Relaxed structures from a DFT study of CH4 adsorbed on Ni-terminated δ-Ni2Si(100) (axes b < a < c)

They can include metastable forms and reference structures, such as a clean host or a free molecule. Learned potentials proposed many of the starting structures, and made any amorphous part.

A slab (CH4Ni48Si24), relaxed in rev-vdW-DF2 with the first 32 atoms held:
77
Lattice="10.2355 0 0 -0.551 10.2207 0 0 0 22.5" pbc="T T F"
Ni 0.311 1.679 6
Ni 7.85 4.234 6
Ni 5.154 6.789 6
Ni 2.457 9.344 6
Ni 4.737 0.949 6.646
Ni 2.041 3.504 6.646
Ni 9.58 6.059 6.646
Ni 6.883 8.614 6.646
Si 9.008 0.055 6.872
Si 6.311 2.61 6.872
Si 3.615 5.165 6.872
Si 0.918 7.72 6.872
Si 2.542 1.332 7.232
Si -0.155 3.887 7.232
Si 7.384 6.443 7.232
Si 4.687 8.998 7.232
Ni 8.507 2.226 7.459
Ni 5.81 4.782 7.459
Ni 3.114 7.337 7.459
Ni 0.417 9.892 7.459
Ni 6.777 0.401 8.104
Ni 4.081 2.956 8.104
Ni 1.384 5.511 8.104
Ni 8.923 8.067 8.104
Ni 0.762 2.154 8.508
Ni 8.3 4.709 8.508
Ni 5.604 7.264 8.508
Ni 2.907 9.819 8.508
Ni 9.268 0.329 9.154
Ni 6.571 2.884 9.154
Ni 3.874 5.439 9.154
Ni 1.178 7.994 9.154
Si 4.998 1.222 9.345
Si 2.303 3.776 9.333
Si 9.837 6.336 9.334
Si 7.141 8.889 9.345
Si 8.731 2.464 9.79
Si 6.038 5.02 9.787
Si 3.335 7.571 9.789
Si 0.643 10.131 9.786
Ni 2.777 1.578 9.925
Ni 0.08 4.135 9.908
Ni 7.617 6.691 9.925
Ni 4.919 9.242 9.927
Ni 7.194 0.842 10.538
Ni 4.503 3.394 10.534
Ni 9.338 8.512 10.534
Ni 1.791 5.942 10.583
Ni 0.348 1.718 11.045
Ni 7.888 4.275 11.046
Ni 5.194 6.828 11.042
Ni 2.494 9.387 11.042
Ni 4.715 0.925 11.576
Ni 2.015 3.48 11.561
Ni 9.56 6.032 11.563
Ni 6.86 8.592 11.575
Ni 8.478 2.198 12.216
Si -0.168 3.869 12.225
Ni 5.783 4.75 12.216
Si 3.546 5.095 12.227
Ni 3.093 7.315 12.209
Si 0.852 7.648 12.237
Ni 0.387 9.863 12.215
Si 2.522 1.316 12.254
Si 6.241 2.535 12.286
Si 7.369 6.423 12.254
Si 4.673 8.983 12.258
Si 8.385 10.204 12.283
Ni 6.738 0.36 12.905
Ni 4.037 2.92 12.888
Ni 8.887 8.024 12.886
Ni 1.349 5.471 12.967
H 1.976 5.214 14.745
H 0.221 5.816 14.941
C 1.142 5.486 15.445
H 0.924 4.589 16.035
H 1.519 6.302 16.072

A slab (CH4Ni48Si24), relaxed in rev-vdW-DF2 with the first 32 atoms held:
77
Lattice="10.2355 0 0 -0.551 10.2207 0 0 0 22.5" pbc="T T F"
Ni 0.311 1.679 6
Ni 7.85 4.234 6
Ni 5.154 6.789 6
Ni 2.457 9.344 6
Ni 4.737 0.949 6.646
Ni 2.041 3.504 6.646
Ni 9.58 6.059 6.646
Ni 6.883 8.614 6.646
Si 9.008 0.055 6.872
Si 6.311 2.61 6.872
Si 3.615 5.165 6.872
Si 0.918 7.72 6.872
Si 2.542 1.332 7.232
Si -0.155 3.887 7.232
Si 7.384 6.443 7.232
Si 4.687 8.998 7.232
Ni 8.507 2.226 7.459
Ni 5.81 4.782 7.459
Ni 3.114 7.337 7.459
Ni 0.417 9.892 7.459
Ni 6.777 0.401 8.104
Ni 4.081 2.956 8.104
Ni 1.384 5.511 8.104
Ni 8.923 8.067 8.104
Ni 0.762 2.154 8.508
Ni 8.3 4.709 8.508
Ni 5.604 7.264 8.508
Ni 2.907 9.819 8.508
Ni 9.268 0.329 9.154
Ni 6.571 2.884 9.154
Ni 3.874 5.439 9.154
Ni 1.178 7.994 9.154
Si 4.995 1.226 9.332
Si 2.299 3.779 9.345
Si 9.841 6.332 9.345
Si 7.146 8.886 9.334
Si 8.728 2.46 9.79
Si 6.036 5.022 9.787
Si 3.338 7.574 9.79
Si 0.643 10.131 9.787
Ni 2.774 1.58 9.925
Ni 0.077 4.132 9.927
Ni 7.619 6.688 9.925
Ni 4.922 9.245 9.908
Ni 4.495 3.402 10.534
Ni 1.802 5.952 10.538
Ni 9.345 8.505 10.534
Ni 7.185 0.83 10.583
Ni 0.352 1.718 11.042
Ni 7.887 4.276 11.042
Ni 5.192 6.829 11.046
Ni 2.493 9.383 11.046
Ni 4.715 0.922 11.56
Ni 2.018 3.48 11.576
Ni 9.558 6.034 11.575
Ni 6.856 8.593 11.563
Ni 8.486 2.204 12.21
Si 6.244 2.537 12.227
Ni 5.78 4.753 12.216
Ni 3.086 7.306 12.216
Si 4.668 8.983 12.223
Ni 0.388 9.86 12.215
Si 8.387 10.205 12.241
Si 2.526 1.311 12.254
Si -0.17 3.872 12.258
Si 3.543 5.09 12.286
Si 7.365 6.426 12.253
Si 0.85 7.645 12.283
Ni 4.046 2.911 12.888
Ni 1.345 5.47 12.905
Ni 8.882 8.028 12.887
Ni 6.737 0.363 12.967
H 6.475 0.978 14.746
H 6.532 9.446 14.945
C 6.733 0.14 15.447
H 5.273 10.133 16.014
H 7.531 0.519 16.096

A slab (CH4Ni48Si24), relaxed in rev-vdW-DF2 with the first 32 atoms held:
77
Lattice="10.2355 0 0 -0.551 10.2207 0 0 0 22.5" pbc="T T F"
Ni 0.311 1.679 6
Ni 7.85 4.234 6
Ni 5.154 6.789 6
Ni 2.457 9.344 6
Ni 4.737 0.949 6.646
Ni 2.041 3.504 6.646
Ni 9.58 6.059 6.646
Ni 6.883 8.614 6.646
Si 9.008 0.055 6.872
Si 6.311 2.61 6.872
Si 3.615 5.165 6.872
Si 0.918 7.72 6.872
Si 2.542 1.332 7.232
Si -0.155 3.887 7.232
Si 7.384 6.443 7.232
Si 4.687 8.998 7.232
Ni 8.507 2.226 7.459
Ni 5.81 4.782 7.459
Ni 3.114 7.337 7.459
Ni 0.417 9.892 7.459
Ni 6.777 0.401 8.104
Ni 4.081 2.956 8.104
Ni 1.384 5.511 8.104
Ni 8.923 8.067 8.104
Ni 0.762 2.154 8.508
Ni 8.3 4.709 8.508
Ni 5.604 7.264 8.508
Ni 2.907 9.819 8.508
Ni 9.268 0.329 9.154
Ni 6.571 2.884 9.154
Ni 3.874 5.439 9.154
Ni 1.178 7.994 9.154
Si 4.998 1.221 9.345
Si 2.303 3.776 9.334
Si 9.837 6.336 9.332
Si 7.141 8.889 9.345
Si 8.732 2.463 9.79
Si 6.037 5.02 9.786
Si 3.335 7.57 9.79
Si 0.643 10.132 9.787
Ni 2.777 1.578 9.925
Ni 0.08 4.135 9.908
Ni 7.617 6.69 9.925
Ni 4.919 9.242 9.927
Ni 7.195 0.841 10.538
Ni 4.503 3.394 10.534
Ni 9.337 8.512 10.534
Ni 1.792 5.941 10.583
Ni 0.35 1.719 11.046
Ni 7.886 4.272 11.046
Ni 5.194 6.828 11.042
Ni 2.494 9.387 11.042
Ni 4.716 0.924 11.575
Ni 2.014 3.482 11.563
Ni 9.557 6.032 11.56
Ni 6.86 8.591 11.576
Ni 8.479 2.195 12.216
Si -0.174 3.873 12.223
Ni 5.782 4.75 12.215
Si 3.545 5.095 12.24
Ni 3.093 7.314 12.21
Si 0.851 7.647 12.229
Ni 0.387 9.863 12.216
Si 2.523 1.316 12.253
Si 6.243 2.535 12.283
Si 7.368 6.421 12.254
Si 4.673 8.982 12.257
Si 8.385 10.201 12.286
Ni 6.738 0.36 12.904
Ni 4.04 2.918 12.887
Ni 8.888 8.021 12.889
Ni 1.344 5.473 12.967
H 1.061 6.076 14.747
H 1.712 4.34 14.944
C 1.342 5.245 15.447
H 0.439 4.995 16.015
H 2.13 5.643 16.095

A slab (CH4Ni48Si24), relaxed in rev-vdW-DF2 with the first 32 atoms held:
77
Lattice="10.2355 0 0 -0.551 10.2207 0 0 0 22.5" pbc="T T F"
Ni 0.311 1.679 6
Ni 7.85 4.234 6
Ni 5.154 6.789 6
Ni 2.457 9.344 6
Ni 4.737 0.949 6.646
Ni 2.041 3.504 6.646
Ni 9.58 6.059 6.646
Ni 6.883 8.614 6.646
Si 9.008 0.055 6.872
Si 6.311 2.61 6.872
Si 3.615 5.165 6.872
Si 0.918 7.72 6.872
Si 2.542 1.332 7.232
Si -0.155 3.887 7.232
Si 7.384 6.443 7.232
Si 4.687 8.998 7.232
Ni 8.507 2.226 7.459
Ni 5.81 4.782 7.459
Ni 3.114 7.337 7.459
Ni 0.417 9.892 7.459
Ni 6.777 0.401 8.104
Ni 4.081 2.956 8.104
Ni 1.384 5.511 8.104
Ni 8.923 8.067 8.104
Ni 0.762 2.154 8.508
Ni 8.3 4.709 8.508
Ni 5.604 7.264 8.508
Ni 2.907 9.819 8.508
Ni 9.268 0.329 9.154
Ni 6.571 2.884 9.154
Ni 3.874 5.439 9.154
Ni 1.178 7.994 9.154
Si 4.998 1.224 9.345
Si 2.301 3.779 9.346
Si 9.84 6.333 9.345
Si 7.143 8.889 9.346
Si 8.731 2.463 9.79
Si 6.035 5.019 9.79
Si 3.339 7.574 9.789
Si 0.642 10.129 9.789
Ni 2.775 1.578 9.924
Ni 0.078 4.133 9.926
Ni 7.617 6.688 9.926
Ni 4.921 9.244 9.924
Ni 7.194 0.84 10.539
Ni 4.497 3.396 10.539
Ni 1.8 5.951 10.539
Ni 9.339 8.506 10.539
Ni 0.348 1.718 11.045
Ni 7.886 4.271 11.045
Ni 5.191 6.828 11.045
Ni 2.493 9.383 11.046
Ni 4.712 0.922 11.575
Ni 2.015 3.478 11.576
Ni 9.553 6.031 11.575
Ni 6.858 8.588 11.576
Ni 8.476 2.192 12.212
Ni 5.778 4.749 12.212
Ni 3.083 7.303 12.212
Ni 0.385 9.86 12.212
Si 2.522 1.311 12.252
Si 6.239 2.533 12.284
Si -0.176 3.866 12.256
Si 3.541 5.087 12.285
Si 7.364 6.421 12.256
Si 0.845 7.643 12.271
Si 4.668 8.977 12.252
Si 8.383 10.198 12.285
Ni 6.734 0.356 12.903
Ni 4.038 2.911 12.903
Ni 1.34 5.468 12.902
Ni 8.882 8.02 12.902
H 2.812 8.391 15.318
H 1.497 9.602 15.344
H 3.204 10.137 15.296
C 2.515 9.38 15.69
H 2.544 9.388 16.786

A slab (CH4Ni48Si24), relaxed in rev-vdW-DF2 with the first 32 atoms held:
77
Lattice="10.2355 0 0 -0.551 10.2207 0 0 0 22.5" pbc="T T F"
Ni 0.311 1.679 6
Ni 7.85 4.234 6
Ni 5.154 6.789 6
Ni 2.457 9.344 6
Ni 4.737 0.949 6.646
Ni 2.041 3.504 6.646
Ni 9.58 6.059 6.646
Ni 6.883 8.614 6.646
Si 9.008 0.055 6.872
Si 6.311 2.61 6.872
Si 3.615 5.165 6.872
Si 0.918 7.72 6.872
Si 2.542 1.332 7.232
Si -0.155 3.887 7.232
Si 7.384 6.443 7.232
Si 4.687 8.998 7.232
Ni 8.507 2.226 7.459
Ni 5.81 4.782 7.459
Ni 3.114 7.337 7.459
Ni 0.417 9.892 7.459
Ni 6.777 0.401 8.104
Ni 4.081 2.956 8.104
Ni 1.384 5.511 8.104
Ni 8.923 8.067 8.104
Ni 0.762 2.154 8.508
Ni 8.3 4.709 8.508
Ni 5.604 7.264 8.508
Ni 2.907 9.819 8.508
Ni 9.268 0.329 9.154
Ni 6.571 2.884 9.154
Ni 3.874 5.439 9.154
Ni 1.178 7.994 9.154
Si 4.997 1.224 9.346
Si 2.301 3.778 9.345
Si 9.84 6.334 9.346
Si 7.144 8.889 9.345
Si 8.731 2.464 9.79
Si 6.035 5.019 9.789
Si 3.338 7.574 9.789
Si 0.642 10.129 9.79
Ni 2.774 1.578 9.926
Ni 0.078 4.133 9.926
Ni 7.617 6.688 9.925
Ni 4.921 9.244 9.924
Ni 7.193 0.84 10.539
Ni 4.497 3.396 10.539
Ni 1.8 5.951 10.539
Ni 9.339 8.506 10.539
Ni 0.346 1.716 11.045
Ni 7.887 4.273 11.045
Ni 5.189 6.828 11.046
Ni 2.494 9.383 11.045
Ni 4.712 0.923 11.576
Ni 2.014 3.476 11.575
Ni 9.555 6.032 11.576
Ni 6.858 8.588 11.575
Ni 8.474 2.193 12.212
Ni 5.779 4.748 12.212
Ni 3.081 7.305 12.212
Ni 0.386 9.858 12.212
Si 2.521 1.311 12.256
Si 6.238 2.533 12.285
Si -0.176 3.865 12.256
Si 3.542 5.088 12.271
Si 7.364 6.422 12.253
Si 0.844 7.642 12.284
Si 4.667 8.977 12.251
Si 8.384 10.198 12.284
Ni 6.734 0.356 12.903
Ni 4.036 2.913 12.902
Ni 1.343 5.465 12.902
Ni 8.88 8.021 12.903
H 5.388 5.943 15.316
H 4.079 7.161 15.328
H 5.79 7.687 15.33
C 5.087 6.928 15.695
H 5.088 6.919 16.791
